Relaxed structures: P-6m2 WC(10-10) on Ia-3 Lu2O3(110)

9 cells of WC(10-10) on 1 of Lu2O3(110), with [1-21-9] along [1-1-1]; the film is strained by +1.8% and −1.6% in the plane and +0.1% along its normal. The learned potential PET-MAD placed the film on the substrate, for up to three pairs of terminations. DFT then relaxed up to 6 Å on each side of the interface, with the rest of the substrate held and the rest of the film rigid, and the same atoms of each slab alone.

The interface (45 C, 40 Lu, 60 O and 45 W atoms), relaxed in r2SCAN+rVV10:
190
Lattice="8.8676 0 0 -2.9559 8.3605 0 0 0 43.2" pbc="T T F"
O 4.967 0.748 6.871
Lu 1.667 4.94 6.944
O 3.803 4.956 6.949
O 5.231 7.742 6.873
O -0.438 5.33 7.039
Lu 4.214 2.812 7.136
O 1.951 2.932 7.213
Lu -1.708 7.018 7.157
Lu 7.052 1.133 7.317
O 6.278 3.157 7.264
Lu 4.241 6.384 8.45
O -0.742 8.266 8.481
O 1.949 6.173 8.611
Lu -1.437 4.136 8.702
O -0.464 2.188 8.767
Lu 1.444 8.334 8.785
O 6.373 6.112 8.88
O 6.568 0.085 9.142
Lu 1.635 1.945 9.083
O 3.904 2.103 9.126
Lu -1.287 7.152 10.444
O 6.369 3.146 10.492
O 3.954 5.439 10.464
O -0.446 5.077 10.585
Lu 7.564 1.327 10.655
O 1.973 3.367 10.745
Lu 1.678 5.506 10.677
O 0.82 0.745 10.842
O 0.807 7.6 10.828
Lu 4.249 3.291 10.893
Lu 7.194 4.319 12.246
O 3.788 8.356 12.166
O -2.252 6.504 12.251
O 3.659 1.77 12.401
Lu 1.478 2.09 12.486
Lu 4.434 6.27 12.486
O -0.704 2.41 12.571
O 2.252 6.037 12.721
Lu 1.674 8.222 12.726
O 5.079 4.185 12.806
Lu 7.586 0.906 14.056
O 2.123 3.41 14.132
O -0.832 4.946 14.14
O 0.971 0.819 14.217
Lu 4.238 2.858 14.296
Lu -1.674 7.038 14.296
O 0.449 7.459 14.375
O 5.463 1.048 14.46
Lu 1.282 5.364 14.536
O 4.941 7.134 14.452
O 5.208 4.094 15.786
O 7.896 2.046 15.871
Lu 1.282 2.229 15.866
O 2.507 6.411 16.021
Lu 4.434 0 16.106
Lu -1.478 4.18 16.106
O 3.405 1.95 16.191
Lu 4.63 6.132 16.346
O -1.985 6.315 16.341
O 0.703 4.267 16.426
Lu 4.63 2.997 17.676
O 5.463 0.901 17.837
O 0.971 1.226 17.76
O 0.449 7.312 17.752
Lu 7.586 1.322 17.916
Lu 1.674 5.503 17.916
O 4.941 7.541 17.995
O 6.744 3.414 18.072
O 3.788 4.951 18.08
Lu -1.674 7.454 18.156
O 0.843 4.156 19.389
Lu 4.221 0.133 19.501
O 3.691 2.33 19.523
O 6.61 5.946 19.647
Lu 1.482 2.073 19.715
Lu 4.435 6.269 19.726
O 2.264 6.612 19.778
O 8.158 1.833 19.957
Lu -1.271 4.035 19.958
O -0.842 8.355 20.009
Lu 1.711 5.105 21.277
O 3.936 4.977 21.411
O 5.009 0.817 21.508
Lu 4.231 2.89 21.538
O 5 7.579 21.451
O 6.348 3.252 21.576
Lu -1.699 6.96 21.577
Lu 7.164 1.189 21.747
O 2.046 2.954 21.677
O -0.4 5.185 21.689
O 2.249 0.001 22.825
O 2.115 6.418 22.849
O -0.463 2.223 23.007
O 6.262 5.81 23.111
Lu 4.274 6.364 23.11
Lu -1.423 4.13 23.269
Lu 1.335 8.227 23.291
Lu 1.503 1.83 23.373
O 6.72 0.17 24.014
O 3.661 2.191 23.99
C 6.967 0.487 25.365
C 3.44 2.384 25.393
C 6.035 3.334 25.497
C -0.222 4.243 25.55
C 2.411 5.155 25.631
C 4.992 6.138 25.616
C 1.427 7.993 25.641
C 0.794 1.44 25.65
C -1.199 7.03 25.701
W 7.836 2.411 26.231
W 2.564 0.509 26.322
W 5.209 1.476 26.265
W 1.584 3.349 26.271
W 4.234 4.278 26.256
W 6.851 5.197 26.297
W 0.592 6.108 26.288
W 3.209 7.014 26.311
W 5.864 7.947 26.276
C 6.523 1.927 27.925
C 1.256 0.069 27.986
C 3.89 1.003 27.965
C 0.274 2.85 27.956
C 2.913 3.773 27.952
C 5.532 4.715 27.96
C -0.707 5.633 27.974
C 1.918 6.565 27.976
C 4.543 7.507 27.961
W 5.699 0.072 28.794
W 8.322 1.001 28.793
W 2.084 1.929 28.801
W 4.712 2.854 28.786
W 7.337 3.776 28.791
W 1.099 4.702 28.796
W 3.725 5.638 28.795
W 6.351 6.569 28.8
W 0.116 7.498 28.808
C 7.01 0.531 30.476
C 0.77 1.46 30.476
C 3.397 2.389 30.476
C 6.024 3.318 30.476
C -0.216 4.247 30.476
C 2.412 5.176 30.476
C 5.039 6.105 30.476
C -1.201 7.034 30.476
C 1.426 7.963 30.476
W 2.577 0.533 31.311
W 5.204 1.462 31.311
W 7.831 2.39 31.311
W 1.591 3.319 31.311
W 4.219 4.248 31.311
W 6.846 5.177 31.311
W 0.606 6.106 31.311
W 3.233 7.035 31.311
W 5.861 7.964 31.311
C 1.259 0.068 32.991
C 3.886 0.997 32.991
C 6.514 1.926 32.991
C 0.273 2.855 32.991
C 2.901 3.784 32.991
C 5.528 4.713 32.991
C -0.712 5.641 32.991
C 1.915 6.571 32.991
C 4.543 7.499 32.991
W 5.695 0.069 33.841
W 8.323 0.997 33.841
W 2.083 1.926 33.841
W 4.71 2.855 33.841
W 7.338 3.784 33.841
W 1.097 4.713 33.841
W 3.725 5.642 33.841
W 6.352 6.571 33.841
W 0.112 7.5 33.841
C 7.007 0.532 35.551
C 0.767 1.461 35.551
C 3.394 2.39 35.551
C 6.022 3.319 35.551
C -0.218 4.248 35.551
C 2.409 5.177 35.551
C 5.037 6.106 35.551
C -1.204 7.035 35.551
C 1.424 7.964 35.551
W 2.575 0.533 36.27
W 5.202 1.462 36.27
W 7.83 2.391 36.27
W 1.59 3.32 36.27
W 4.217 4.249 36.27
W 6.844 5.178 36.27
W 0.604 6.106 36.27
W 3.232 7.035 36.27
W 5.859 7.964 36.27

The slab of Ia-3 Lu2O3(110) alone (40 Lu and 60 O atoms), relaxed in r2SCAN+rVV10:
100
Lattice="8.8676 0 0 -2.9559 8.3605 0 0 0 30.24" pbc="T T F"
O 4.967 0.748 6.71
O 5.231 7.742 6.711
Lu 1.667 4.94 6.783
O 3.803 4.956 6.788
O -0.438 5.33 6.878
Lu 4.214 2.812 6.975
Lu -1.708 7.018 6.996
O 1.951 2.932 7.052
O 6.278 3.157 7.103
Lu 7.052 1.133 7.156
Lu 4.241 6.384 8.289
O -0.742 8.266 8.32
Lu -1.437 4.136 8.541
O 1.949 6.173 8.45
O -0.464 2.188 8.605
Lu 1.444 8.334 8.624
O 6.373 6.112 8.718
Lu 1.635 1.945 8.922
O 6.568 0.085 8.981
O 3.904 2.103 8.965
O 6.369 3.146 10.331
O 3.954 5.439 10.303
Lu -1.287 7.152 10.283
O -0.446 5.077 10.424
Lu 7.564 1.327 10.494
Lu 1.678 5.506 10.516
O 1.973 3.367 10.584
O 0.82 0.745 10.68
Lu 4.249 3.291 10.732
O 0.807 7.6 10.667
O 3.788 8.356 12.005
Lu 7.194 4.319 12.085
O -2.252 6.504 12.09
O 3.659 1.77 12.24
Lu 1.478 2.09 12.325
Lu 4.434 6.27 12.325
O -0.704 2.41 12.41
O 5.079 4.185 12.645
O 2.252 6.037 12.56
Lu 1.674 8.222 12.565
Lu 7.586 0.906 13.895
O 2.123 3.41 13.971
O -0.832 4.946 13.979
O 0.971 0.819 14.056
Lu 4.238 2.858 14.135
Lu -1.674 7.038 14.135
O 0.449 7.459 14.214
O 5.463 1.048 14.299
O 4.941 7.134 14.291
Lu 1.282 5.364 14.375
O 5.208 4.094 15.625
O 7.896 2.046 15.71
Lu 1.282 2.229 15.705
Lu 4.434 0 15.945
Lu -1.478 4.18 15.945
O 2.507 6.411 15.86
O 3.405 1.95 16.03
Lu 4.63 6.132 16.185
O -1.985 6.315 16.18
O 0.703 4.267 16.265
Lu 4.63 2.997 17.515
O 0.971 1.226 17.599
O 0.449 7.312 17.591
O 5.463 0.901 17.676
Lu 7.586 1.322 17.755
Lu 1.674 5.503 17.755
O 4.941 7.541 17.834
O 6.744 3.414 17.911
O 3.788 4.951 17.919
Lu -1.674 7.454 17.995
O 0.824 4.181 19.235
Lu 4.231 0.147 19.322
O 3.662 2.321 19.322
Lu 1.477 2.082 19.539
O 6.613 5.95 19.494
Lu 4.439 6.279 19.55
O 2.253 6.604 19.629
O 8.168 1.857 19.817
Lu -1.266 4.033 19.771
O -0.848 8.352 19.891
Lu 1.702 5.122 21.135
O 5.11 0.808 21.198
O 3.912 5.008 21.24
O 5.065 7.598 21.238
Lu 4.253 2.885 21.384
O 2.007 2.948 21.476
O 6.403 3.277 21.485
O -0.455 5.222 21.537
Lu -1.699 7.034 21.459
Lu 7.259 1.209 21.77
O -0.717 8.336 22.817
O 1.994 6.298 22.857
Lu 4.193 6.495 22.865
Lu -1.456 4.212 23.014
Lu 4.485 0.033 23.052
Lu 1.761 1.908 23.229
O -0.334 2.39 23.162
O 6.19 5.878 23.205
O 6.558 0.078 23.444
O 3.859 2.151 23.374

The strained slab of P-6m2 WC(10-10) alone (45 C and 45 W atoms), relaxed in r2SCAN+rVV10:
90
Lattice="8.8676 0 0 -2.9559 8.3605 0 0 0 24" pbc="T T F"
C 7.025 0.552 6.686
C 0.784 1.481 6.686
C 3.412 2.41 6.686
C 6.039 3.339 6.686
C -0.201 4.268 6.686
C 2.427 5.197 6.686
C 5.054 6.126 6.686
C -1.186 7.055 6.686
C 1.441 7.984 6.686
W 2.591 0.552 7.284
W 5.218 1.481 7.284
W 7.845 2.41 7.284
W 1.605 3.339 7.284
W 4.233 4.268 7.284
W 6.86 5.197 7.284
W 0.62 6.126 7.284
W 3.248 7.055 7.284
W 5.875 7.984 7.284
C 1.277 0.088 9
C 3.904 1.017 9
C 6.532 1.946 9
C 0.292 2.874 9
C 2.919 3.804 9
C 5.547 4.732 9
C -0.694 5.661 9
C 1.934 6.59 9
C 4.561 7.519 9
W 5.711 0.088 9.822
W 8.338 1.017 9.822
W 2.098 1.946 9.822
W 4.725 2.875 9.822
W 7.353 3.804 9.822
W 1.113 4.732 9.822
W 3.74 5.661 9.822
W 6.368 6.59 9.822
W 0.127 7.519 9.822
C 7.024 0.552 11.502
C 0.784 1.481 11.502
C 3.412 2.41 11.502
C 6.039 3.339 11.502
C -0.201 4.268 11.502
C 2.426 5.197 11.502
C 5.054 6.125 11.502
C -1.187 7.054 11.502
C 1.441 7.983 11.502
W 2.591 0.553 12.337
W 5.218 1.482 12.337
W 7.846 2.411 12.337
W 1.606 3.34 12.337
W 4.233 4.269 12.337
W 6.861 5.198 12.337
W 0.62 6.127 12.337
W 3.248 7.056 12.337
W 5.875 7.985 12.337
C 1.273 0.088 14.017
C 3.9 1.017 14.017
C 6.528 1.946 14.017
C 0.288 2.875 14.017
C 2.915 3.804 14.017
C 5.543 4.733 14.017
C -0.697 5.662 14.017
C 1.93 6.591 14.017
C 4.557 7.52 14.017
W 5.71 0.089 14.867
W 8.337 1.018 14.867
W 2.097 1.947 14.867
W 4.725 2.876 14.867
W 7.352 3.805 14.867
W 1.112 4.734 14.867
W 3.739 5.663 14.867
W 6.367 6.592 14.867
W 0.127 7.521 14.867
C 7.022 0.553 16.576
C 0.781 1.482 16.576
C 3.409 2.411 16.576
C 6.036 3.34 16.576
C -0.204 4.269 16.576
C 2.424 5.197 16.576
C 5.051 6.127 16.576
C -1.189 7.055 16.576
C 1.438 7.984 16.576
W 2.589 0.553 17.296
W 5.217 1.482 17.296
W 7.844 2.411 17.296
W 1.604 3.34 17.296
W 4.231 4.269 17.296
W 6.859 5.198 17.296
W 0.619 6.127 17.296
W 3.246 7.056 17.296
W 5.874 7.985 17.296

The interface (45 C, 40 Lu, 60 O and 45 W atoms), relaxed in r2SCAN+rVV10:
190
Lattice="8.8676 0 0 -2.9559 8.3605 0 0 0 43.2" pbc="T T F"
O 3.718 2.289 6.842
O 0.826 4.126 6.759
Lu 4.181 0.213 6.989
O 6.438 5.718 6.981
O 2.374 6.754 7
Lu 1.488 2.146 7.163
Lu 4.46 6.322 7.199
O 8.203 1.874 7.35
Lu -1.201 4.028 7.341
O 2.187 0.006 7.382
Lu 1.667 5.172 8.431
O 3.911 5.049 8.742
O 5.08 7.588 8.712
O 5.077 0.771 8.77
Lu 4.254 2.891 8.845
Lu -1.661 7.018 8.76
O 1.996 2.998 9.04
O 6.369 3.281 9.008
O -0.438 5.22 8.997
Lu 7.225 1.225 9.105
O 1.968 6.208 10.438
O -0.718 8.261 10.361
Lu 4.228 6.411 10.488
O -0.435 2.232 10.633
Lu -1.466 4.191 10.704
Lu 1.472 8.357 10.719
O 6.359 6.129 10.78
Lu 1.685 1.959 10.932
O 3.935 2.155 10.939
O 6.63 0.071 11.045
Lu -1.282 7.177 12.29
O 6.361 3.132 12.367
O 3.927 5.407 12.374
Lu 7.586 1.322 12.53
O -0.449 5.082 12.451
Lu 1.674 5.503 12.53
O 1.985 3.361 12.609
O 0.832 0.77 12.694
O 0.832 7.595 12.686
Lu 4.238 3.274 12.771
O 3.788 8.356 14.021
Lu 7.194 4.319 14.101
O -2.252 6.504 14.106
O 3.659 1.77 14.256
Lu 1.478 2.09 14.341
Lu 4.434 6.27 14.341
O -0.704 2.41 14.425
O 2.252 6.037 14.576
Lu 1.674 8.222 14.581
O 5.079 4.185 14.66
Lu 7.586 0.906 15.911
O 2.123 3.41 15.987
O -0.832 4.946 15.995
O 0.971 0.819 16.072
Lu 4.238 2.858 16.151
Lu -1.674 7.038 16.151
O 0.449 7.459 16.23
O 5.463 1.048 16.315
O 4.941 7.134 16.307
Lu 1.282 5.364 16.391
O 5.208 4.094 17.641
O 7.896 2.046 17.726
Lu 1.282 2.229 17.721
O 2.507 6.411 17.876
Lu 4.434 0 17.961
O 3.405 1.95 18.046
Lu -1.478 4.18 17.961
Lu 4.63 6.132 18.201
O -1.985 6.315 18.196
O 0.703 4.267 18.281
Lu 4.637 3.019 19.524
O 0.986 1.253 19.639
O 0.422 7.299 19.584
O 5.457 0.927 19.671
Lu 7.57 1.343 19.77
Lu 1.683 5.498 19.769
O 4.94 7.562 19.81
O 6.77 3.447 19.941
O 3.77 4.961 19.884
Lu -1.708 7.448 19.989
Lu 4.207 0.163 21.304
O 3.594 2.33 21.303
O 0.967 4.164 21.437
Lu 1.474 2.051 21.548
O 6.585 5.965 21.476
Lu 4.392 6.261 21.598
O 2.22 6.641 21.622
O -0.65 1.899 21.782
O 2.094 0.019 21.924
Lu -1.24 4.1 21.887
O 5.144 0.827 23.032
O 3.725 4.809 22.985
Lu 1.675 5.276 23.133
O 5.064 7.638 23.067
Lu 4.394 2.869 23.268
O 6.431 3.208 23.317
Lu -1.769 7.079 23.279
Lu 7.132 1.127 23.443
O -0.421 5.506 23.438
O 2.196 2.523 24.098
C 2.191 2.377 25.446
C -0.402 1.459 25.648
C 1.262 5.134 25.721
C -2.369 6.997 25.72
C 0.233 7.956 25.703
C 5.844 0.519 25.776
C 4.779 3.272 25.771
C 3.852 6.101 25.802
C -1.421 4.217 25.878
W 1.376 0.484 26.367
W 4.023 1.413 26.395
W 6.627 2.372 26.41
W 0.388 3.302 26.383
W 3.037 4.25 26.404
W 5.653 5.167 26.398
W -0.571 6.079 26.376
W 2.036 7.016 26.398
W 4.659 7.926 26.393
C 0.07 0.045 28.081
C 2.693 0.98 28.059
C 5.328 1.905 28.099
C -0.909 2.823 28.095
C 1.716 3.754 28.069
C 4.342 4.691 28.098
C -1.895 5.626 28.087
C 0.723 6.543 28.075
C 3.353 7.478 28.097
W 4.502 0.046 28.915
W 7.133 0.973 28.923
W 0.893 1.899 28.906
W 3.514 2.831 28.916
W 6.145 3.761 28.925
W -0.09 4.688 28.915
W 2.533 5.617 28.921
W 5.163 6.55 28.917
W -1.077 7.479 28.908
C 5.817 0.509 30.596
C -0.423 1.438 30.596
C 2.205 2.367 30.596
C 4.832 3.296 30.596
C -1.408 4.225 30.596
C 1.219 5.154 30.596
C 3.847 6.083 30.596
C -2.393 7.012 30.596
C 0.234 7.941 30.596
W 1.384 0.51 31.43
W 4.012 1.44 31.43
W 6.639 2.368 31.43
W 0.399 3.297 31.43
W 3.026 4.226 31.43
W 5.654 5.155 31.43
W -0.586 6.084 31.43
W 2.041 7.013 31.43
W 4.668 7.942 31.43
C 0.066 0.046 33.111
C 2.694 0.975 33.111
C 5.321 1.904 33.111
C -0.919 2.833 33.111
C 1.708 3.762 33.111
C 4.336 4.691 33.111
C -1.904 5.619 33.111
C 0.723 6.548 33.111
C 3.351 7.477 33.111
W 4.503 0.046 33.961
W 7.131 0.975 33.961
W 0.89 1.904 33.961
W 3.518 2.833 33.961
W 6.145 3.762 33.961
W -0.095 4.691 33.961
W 2.532 5.62 33.961
W 5.16 6.549 33.961
W -1.08 7.478 33.961
C 5.815 0.51 35.67
C -0.425 1.439 35.67
C 2.202 2.368 35.67
C 4.83 3.297 35.67
C -1.411 4.226 35.67
C 1.217 5.155 35.67
C 3.844 6.084 35.67
C -2.396 7.013 35.67
C 0.231 7.942 35.67
W 1.383 0.511 36.389
W 4.01 1.44 36.389
W 6.638 2.369 36.389
W 0.397 3.298 36.389
W 3.025 4.226 36.389
W 5.652 5.155 36.389
W -0.588 6.084 36.389
W 2.039 7.013 36.389
W 4.667 7.942 36.389

The slab of Ia-3 Lu2O3(110) alone (40 Lu and 60 O atoms), relaxed in r2SCAN+rVV10:
100
Lattice="8.8676 0 0 -2.9559 8.3605 0 0 0 30.24" pbc="T T F"
O 0.826 4.126 6.708
O 3.718 2.289 6.792
Lu 4.181 0.213 6.939
O 6.438 5.718 6.931
O 2.374 6.754 6.949
Lu 1.488 2.146 7.113
Lu 4.46 6.322 7.149
O 2.187 0.006 7.332
O 8.203 1.874 7.3
Lu -1.201 4.028 7.291
Lu 1.667 5.172 8.38
O 5.077 0.771 8.72
O 3.911 5.049 8.691
Lu -1.661 7.018 8.71
O 5.08 7.588 8.662
Lu 4.254 2.891 8.795
O -0.438 5.22 8.947
O 1.996 2.998 8.99
O 6.369 3.281 8.958
Lu 7.225 1.225 9.054
O -0.718 8.261 10.31
O 1.968 6.208 10.388
Lu 4.228 6.411 10.437
O -0.435 2.232 10.583
Lu -1.466 4.191 10.654
O 6.359 6.129 10.73
Lu 1.472 8.357 10.669
Lu 1.685 1.959 10.882
O 3.935 2.155 10.889
O 6.63 0.071 10.994
Lu -1.282 7.177 12.24
O 6.361 3.132 12.316
O 3.927 5.407 12.324
O -0.449 5.082 12.401
Lu 7.586 1.322 12.48
Lu 1.674 5.503 12.48
O 0.832 0.77 12.644
O 1.985 3.361 12.559
O 0.832 7.595 12.636
Lu 4.238 3.274 12.72
O 3.788 8.356 13.971
Lu 7.194 4.319 14.05
O -2.252 6.504 14.056
O 3.659 1.77 14.205
Lu 1.478 2.09 14.29
Lu 4.434 6.27 14.29
O -0.704 2.41 14.375
O 2.252 6.037 14.525
Lu 1.674 8.222 14.531
O 5.079 4.185 14.61
Lu 7.586 0.906 15.86
O 2.123 3.41 15.937
O -0.832 4.946 15.944
O 0.971 0.819 16.021
Lu 4.238 2.858 16.101
Lu -1.674 7.038 16.101
O 0.449 7.459 16.18
O 5.463 1.048 16.264
Lu 1.282 5.364 16.341
O 4.941 7.134 16.256
O 5.208 4.094 17.591
O 7.896 2.046 17.676
Lu 1.282 2.229 17.671
O 2.507 6.411 17.826
Lu 4.434 0 17.911
Lu -1.478 4.18 17.911
O 3.405 1.95 17.995
O -1.985 6.315 18.145
O 0.703 4.267 18.231
Lu 4.63 6.132 18.151
Lu 4.644 3.01 19.472
O 0.435 7.302 19.54
O 5.469 0.897 19.63
O 0.972 1.205 19.555
Lu 7.582 1.325 19.697
Lu 1.691 5.495 19.708
O 4.944 7.545 19.793
O 6.763 3.437 19.899
O 3.801 4.963 19.878
Lu -1.699 7.452 19.924
O 3.632 2.278 21.224
O 0.86 4.128 21.218
Lu 4.235 0.1 21.271
O 6.597 5.96 21.467
Lu 1.469 2.052 21.556
Lu 4.382 6.289 21.622
O 2.229 6.567 21.587
O 8.14 1.835 21.739
Lu -1.292 4.041 21.87
O -0.836 8.332 21.876
Lu 1.687 4.946 23.002
O 5.089 0.765 23.109
O 3.852 4.88 23.054
Lu 4.205 2.839 23.182
Lu -1.69 6.989 23.169
O 5.166 7.654 23.24
Lu 7.064 1.149 23.379
O 6.367 3.158 23.361
O -0.343 5.425 23.428
O 2.038 2.86 23.453
